Relaxed surfaces of MoGe2 (I4/mmm)

Miller indices refer to the conventional cell with roughly a = 3.3 Å, c = 8.2 Å. A slab's termination, or an adsorbate's site, needn't be the most stable one. Unless it was free, the lattice is the bulk crystal's, which may come from another functional.

A (110) slab (8 Ge and 4 Mo atoms), relaxed in RPBE:
12
Lattice="4.7454 0 0 -2.3727 4.1677 0 0 0 21.6981" pbc="T T F"
Ge 2.373 1.313 7.223
Ge 0 2.854 7.223
Mo 0 0 7.44
Ge 0 1.369 9.641
Ge 2.373 2.798 9.641
Mo 2.373 0 9.702
Mo 0 0 11.996
Ge 2.373 1.369 12.057
Ge 0 2.798 12.057
Mo 2.373 0 14.258
Ge 0 1.313 14.475
Ge 2.373 2.854 14.475

A (110) slab with CO added as an adsorbate (1 C, 24 Ge, 12 Mo and 1 O atoms), relaxed in RPBE with the first 18 atoms held:
38
Lattice="-7.1181 4.1677 0 -7.1181 -4.1677 0 0 0 21.6981" pbc="T T F"
Ge -11.864 -1.313 5.973
Ge -7.118 -1.313 5.973
Ge -2.373 -1.313 5.973
Ge -11.864 1.313 5.973
Ge -7.118 1.313 5.973
Ge -2.373 1.313 5.973
Mo -9.491 0 6.19
Mo -4.745 0 6.19
Mo 0 0 6.19
Ge -7.118 -2.798 8.391
Ge -9.491 -1.369 8.391
Ge -4.745 -1.369 8.391
Ge -9.491 1.369 8.391
Ge -4.745 1.369 8.391
Ge -7.118 2.798 8.391
Mo -11.864 0 8.452
Mo -7.118 0 8.452
Mo -2.373 0 8.452
Mo -4.747 0.004 10.737
Ge -4.746 -2.776 10.799
Ge -11.865 -1.382 10.802
Ge -7.124 -1.36 10.813
Ge -2.37 -1.361 10.812
Mo -14.217 0.006 10.761
Mo -9.512 0.005 10.762
Ge -7.123 1.372 10.809
Ge -2.37 1.371 10.808
Mo -7.136 0.011 13.016
Mo -2.361 0.011 13.014
Mo -11.865 0.011 13.069
Ge -7.131 -2.839 13.231
Ge -9.481 -1.308 13.225
Ge -4.748 -1.289 13.23
Ge -9.476 1.33 13.227
Ge -4.749 1.303 13.235
Ge -7.127 2.866 13.23
C -11.831 0.014 15.09
O -11.816 0.017 16.256
